Relaxed structures: Pbca HfO2(001) on Fm-3m BaS(100)

2 cells of HfO2(001) on 5 of BaS(100), with [100] along [01-3]; the film is strained by +1.3% and +0.3% in the plane and −0.5% along its normal. The learned potential PET-MAD placed the film on the substrate, for up to three pairs of terminations. DFT then relaxed up to 6 Å on each side of the interface, with the rest of the substrate held and the rest of the film rigid, and the same atoms of each slab alone.

The interface (30 Ba, 56 Hf, 112 O and 30 S atoms), relaxed in r2SCAN+rVV10:
228
Lattice="4.517 9.034 0 -9.034 4.517 0 0 0 50.4" pbc="T T F"
Ba -2.255 2.259 7.152
S -9.032 4.519 7.159
S -4.515 4.519 7.159
S 0.002 4.519 7.159
Ba -6.772 6.776 7.152
Ba -2.255 6.776 7.152
Ba 2.262 6.776 7.152
S -4.515 9.036 7.159
S 0.002 9.036 7.159
Ba -2.255 11.293 7.152
S -2.257 2.264 10.284
Ba -9.03 4.521 10.293
Ba -4.513 4.521 10.293
Ba 0.004 4.521 10.293
S -6.774 6.781 10.284
S -2.257 6.781 10.284
S 2.26 6.781 10.284
Ba -4.513 9.038 10.293
Ba 0.004 9.038 10.293
S -2.257 11.298 10.284
S 0 0 13.501
Ba -2.259 2.259 13.501
S -4.517 4.517 13.501
S 0 4.517 13.501
Ba -6.775 6.776 13.501
Ba -2.259 6.776 13.501
Ba 2.259 6.776 13.501
S -4.517 9.034 13.501
S 0 9.034 13.501
Ba -2.258 11.293 13.501
Ba 0 0 16.695
S -2.259 2.259 16.695
Ba -4.517 4.517 16.695
Ba 0 4.517 16.695
S -6.775 6.776 16.695
S -2.259 6.776 16.695
S 2.259 6.776 16.695
Ba -4.517 9.034 16.695
Ba 0 9.034 16.695
S -2.258 11.293 16.695
Ba -6.758 6.761 19.815
Ba -2.258 6.775 19.844
Ba 2.304 6.763 19.786
S -4.531 13.483 19.823
Ba -2.207 2.298 19.909
S -4.457 4.533 19.871
S 0.043 4.63 19.933
S -4.492 9.031 19.943
Ba -2.216 11.267 19.969
S 0.054 8.955 20.058
S -6.742 6.676 22.747
S -2.008 2.426 22.908
Ba -8.931 4.543 23.046
S -2.308 11.204 23.06
Ba 0.28 4.377 23.301
Ba -4.661 4.457 23.25
Ba -4.631 8.93 23.367
Ba 0.238 9.358 23.386
S 2.504 6.681 24.449
S -2.798 6.583 24.542
O -7.014 8.28 25.438
O -3.747 3.663 25.552
O -1.054 8.936 25.592
O -4.506 13.314 25.556
O -6.196 4.996 25.673
O -0.331 5.207 25.731
O 1.838 9.87 25.698
O -3.944 9.555 25.774
Hf -2.184 4.645 26.402
Hf -4.385 11.455 26.399
Hf 1.423 5.435 26.593
Hf -6.517 6.758 26.558
Hf -2.796 8.16 26.579
Hf -1.001 1.034 26.764
Hf -5.345 3.61 26.804
Hf 0.401 9.2 26.872
O -1.076 3.071 27.162
O -4.649 6.939 27.208
O -2.528 11.459 27.189
O 1.288 7.482 27.317
O -8.139 6.161 27.806
O -2.322 6.244 27.769
O -5.733 10.632 27.795
O -6.944 8.392 27.946
O -3.563 4.062 27.978
O -1.249 8.5 28.036
O -0.226 10.862 27.953
O -4.8 12.951 27.971
O -5.953 4.745 28.43
O 0.183 5.405 28.447
O 2.184 9.876 28.389
O -3.619 9.045 28.477
Hf -4.14 5.823 28.932
Hf 0.287 3.401 28.958
Hf 2.539 7.795 28.99
Hf -1.991 10.214 29.041
Hf -7.814 4.62 29.342
Hf -0.93 6.876 29.32
Hf -5.478 9.093 29.304
Hf -3.271 2.467 29.393
O -1.557 3.595 29.846
O -3.241 11.6 29.843
O -5.469 7.066 29.863
O 0.703 8.097 29.875
O 0.563 1.822 30.37
O 2.845 6.306 30.379
O -2.75 6.425 30.361
O -0.533 10.945 30.431
O 1.645 4.088 30.55
O -3.944 4.196 30.555
O 3.902 8.618 30.556
O -1.686 8.718 30.574
O -2.683 1.385 31.119
O -6.636 4.768 31.119
O -0.424 5.902 31.119
O -4.377 9.285 31.119
Hf -2.117 4.663 31.596
Hf -6.659 6.872 31.597
Hf 0.142 9.18 31.596
Hf -4.4 11.389 31.597
Hf -0.823 1.188 31.954
Hf -5.359 3.404 31.954
Hf 1.436 5.705 31.954
Hf -3.101 7.921 31.954
O -0.844 3.294 32.43
O -4.795 6.68 32.43
O 1.415 7.811 32.43
O -2.537 11.197 32.43
O -3.542 3.928 33.015
O -1.283 8.445 33.015
O -6.929 8.457 33.018
O -4.67 12.974 33.018
O -8.057 6.198 33.127
O -2.413 6.188 33.129
O -5.799 10.715 33.127
O -0.155 10.705 33.129
O -1.974 1.034 33.715
O -5.924 4.423 33.714
O 0.285 5.551 33.715
O -3.666 8.94 33.714
Hf 0.308 3.444 34.191
Hf -4.229 5.661 34.19
Hf 2.567 7.961 34.191
Hf -1.971 10.178 34.19
Hf -3.247 2.404 34.547
Hf -7.789 4.613 34.546
Hf -0.988 6.921 34.547
Hf -5.53 9.13 34.546
O -1.553 3.644 35.024
O -5.507 7.026 35.023
O 0.705 8.161 35.024
O -3.249 11.543 35.023
O 0.576 1.859 35.608
O -2.806 6.393 35.611
O 2.835 6.376 35.608
O -0.548 10.91 35.611
O -3.934 4.135 35.72
O 1.705 4.117 35.724
O 3.963 8.634 35.724
O -1.676 8.652 35.72
O -2.683 1.385 36.307
O -6.636 4.768 36.306
O -0.424 5.902 36.307
O -4.377 9.285 36.306
Hf -2.117 4.663 36.783
Hf -6.659 6.872 36.785
Hf 0.142 9.18 36.783
Hf -4.4 11.389 36.785
Hf -0.823 1.188 37.142
Hf -5.359 3.404 37.141
Hf 1.436 5.705 37.142
Hf -3.101 7.921 37.141
O -0.844 3.294 37.618
O -4.795 6.68 37.618
O 1.415 7.811 37.618
O -2.537 11.197 37.618
O -3.534 3.87 38.179
O -1.276 8.387 38.179
O -6.874 8.484 38.18
O -4.615 13.001 38.18
O -8.059 6.245 38.35
O -2.454 6.159 38.353
O -0.195 10.676 38.353
O -5.8 10.762 38.35
O -5.914 4.498 38.886
O 0.231 5.495 38.886
O -3.655 9.015 38.886
O 2.49 10.012 38.886
Hf 0.313 3.453 39.396
Hf -4.23 5.654 39.396
Hf 2.572 7.97 39.396
Hf -1.972 10.171 39.396
Hf -3.317 2.291 39.769
Hf -7.739 4.739 39.769
Hf -1.058 6.808 39.769
Hf -5.48 9.257 39.769
O -1.567 3.376 40.292
O -5.295 7.207 40.292
O 0.691 7.893 40.292
O -3.037 11.724 40.292
O -3.947 4.043 40.721
O 1.773 4.189 40.721
O -1.689 8.56 40.721
O 4.032 8.706 40.721
O 0.655 1.938 40.935
O -2.814 6.288 40.937
O 2.914 6.455 40.935
O -0.556 10.805 40.937
O -6.494 5.035 41.603
O -0.548 5.634 41.603
O -4.236 9.553 41.603
O 1.711 10.151 41.603
Hf -2.217 4.329 42.034
Hf -6.452 7.152 42.032
Hf 0.042 8.846 42.034
Hf -4.194 11.669 42.032
Hf -0.895 1.197 42.196
Hf -5.412 3.456 42.196
Hf 1.363 5.714 42.196
Hf -3.154 7.973 42.196
O -1.115 3.009 42.982
O -4.735 7.063 42.981
O 1.144 7.526 42.982
O -2.477 11.58 42.981
O -3.828 3.963 43.22
O 1.909 4.143 43.22
O -1.569 8.48 43.22
O 4.168 8.66 43.22

The strained slab of Pbca HfO2(001) alone (56 Hf and 112 O atoms), relaxed in r2SCAN+rVV10:
168
Lattice="4.517 9.034 0 -9.034 4.517 0 0 0 30.72" pbc="T T F"
O -3.575 4.114 6.515
O -7.082 8.392 6.515
O -1.317 8.63 6.514
O -4.824 12.909 6.515
O -6.313 5.022 6.771
O -0.417 5.52 6.77
O -4.055 9.54 6.771
O 1.841 10.037 6.77
Hf -1.989 4.588 7.541
Hf -6.51 6.839 7.541
Hf 0.269 9.105 7.54
Hf -4.252 11.357 7.541
Hf -0.952 0.888 7.693
Hf -5.186 3.712 7.692
Hf 1.307 5.405 7.693
Hf -2.928 8.229 7.692
O -0.901 3.01 8.131
O -4.595 6.915 8.13
O 1.357 7.527 8.131
O -2.336 11.432 8.13
O -8.062 6.096 8.807
O -2.326 6.276 8.806
O -5.803 10.613 8.807
O -0.068 10.792 8.806
O -3.453 4.006 9.008
O -6.922 8.36 9.008
O -1.194 8.523 9.008
O -4.663 12.877 9.008
O -5.836 4.661 9.443
O 0.157 5.355 9.443
O -3.577 9.178 9.443
O 2.416 9.872 9.443
Hf 0.335 3.3 9.966
Hf -4.085 5.752 9.966
Hf 2.594 7.817 9.967
Hf -1.827 10.27 9.966
Hf -3.17 2.388 10.329
Hf -7.716 4.587 10.33
Hf -0.912 6.905 10.329
Hf -5.458 9.104 10.33
O -1.491 3.557 10.84
O -5.389 7.057 10.839
O 0.768 8.074 10.84
O -3.13 11.574 10.839
O 0.648 1.792 11.379
O 2.906 6.309 11.379
O -2.691 6.41 11.378
O -0.433 10.927 11.377
O 1.722 4.071 11.554
O -3.869 4.183 11.552
O 3.98 8.588 11.554
O -1.611 8.7 11.552
O -2.61 1.365 12.111
O -6.562 4.748 12.11
O -0.351 5.882 12.111
O -4.304 9.265 12.11
Hf -2.044 4.644 12.587
Hf -6.586 6.852 12.588
Hf 0.215 9.161 12.587
Hf -4.327 11.369 12.588
Hf -0.75 1.168 12.946
Hf -5.286 3.384 12.945
Hf 1.509 5.685 12.946
Hf -3.028 7.901 12.945
O -0.77 3.274 13.422
O -4.722 6.66 13.422
O 1.488 7.791 13.422
O -2.463 11.177 13.422
O -3.468 3.908 14.007
O -6.856 8.437 14.009
O -1.21 8.425 14.007
O -4.597 12.954 14.009
O -7.984 6.178 14.118
O -2.34 6.168 14.12
O -5.726 10.695 14.118
O -0.082 10.685 14.12
O -1.901 1.014 14.706
O -5.851 4.403 14.705
O 0.358 5.532 14.706
O -3.592 8.92 14.705
Hf 0.381 3.424 15.182
Hf -4.156 5.642 15.181
Hf 2.64 7.941 15.182
Hf -1.898 10.159 15.181
Hf -3.174 2.384 15.538
Hf -7.715 4.593 15.538
Hf -0.915 6.901 15.538
Hf -5.457 9.11 15.538
O -1.48 3.625 16.015
O -5.434 7.007 16.015
O 0.779 8.142 16.015
O -3.175 11.524 16.015
O 0.65 1.839 16.6
O -2.733 6.374 16.602
O 2.908 6.356 16.6
O -0.474 10.891 16.602
O -3.861 4.115 16.712
O 1.778 4.097 16.715
O -1.602 8.632 16.712
O 4.036 8.614 16.715
O -2.61 1.365 17.298
O -6.562 4.748 17.298
O -0.351 5.882 17.298
O -4.304 9.265 17.298
Hf -2.044 4.644 17.775
Hf -6.586 6.852 17.776
Hf 0.215 9.161 17.775
Hf -4.327 11.369 17.776
Hf -0.75 1.168 18.133
Hf -5.286 3.384 18.133
Hf 1.509 5.685 18.133
Hf -3.028 7.901 18.133
O -0.77 3.274 18.609
O -4.722 6.66 18.609
O 1.488 7.791 18.609
O -2.463 11.177 18.609
O -3.461 3.85 19.17
O -1.203 8.367 19.17
O -6.801 8.464 19.171
O -4.542 12.981 19.171
O -2.381 6.139 19.344
O -7.986 6.226 19.342
O -5.727 10.743 19.342
O -0.122 10.656 19.344
O -5.841 4.478 19.877
O 0.305 5.476 19.877
O -3.582 8.995 19.877
O 2.563 9.993 19.877
Hf 0.386 3.434 20.387
Hf -4.157 5.635 20.387
Hf 2.645 7.951 20.387
Hf -1.898 10.152 20.387
Hf -3.244 2.271 20.761
Hf -7.666 4.72 20.761
Hf -0.985 6.788 20.761
Hf -5.407 9.237 20.761
O -1.494 3.357 21.283
O -5.222 7.188 21.284
O 0.764 7.874 21.283
O -2.964 11.705 21.284
O -3.874 4.023 21.712
O 1.846 4.17 21.713
O -1.615 8.54 21.712
O 4.105 8.687 21.713
O 0.729 1.919 21.927
O -2.741 6.268 21.928
O 2.987 6.436 21.927
O -0.483 10.785 21.928
O -6.421 5.016 22.595
O -0.474 5.615 22.595
O -4.162 9.533 22.595
O 1.784 10.132 22.595
Hf -2.144 4.31 23.026
Hf -6.379 7.132 23.024
Hf 0.115 8.827 23.026
Hf -4.121 11.649 23.024
Hf -0.822 1.178 23.187
Hf -5.339 3.436 23.187
Hf 1.437 5.694 23.187
Hf -3.081 7.953 23.187
O -1.042 2.989 23.974
O -4.662 7.043 23.973
O 1.217 7.506 23.974
O -2.404 11.56 23.973
O -3.754 3.944 24.212
O 1.983 4.123 24.211
O -1.496 8.461 24.212
O 4.241 8.64 24.211
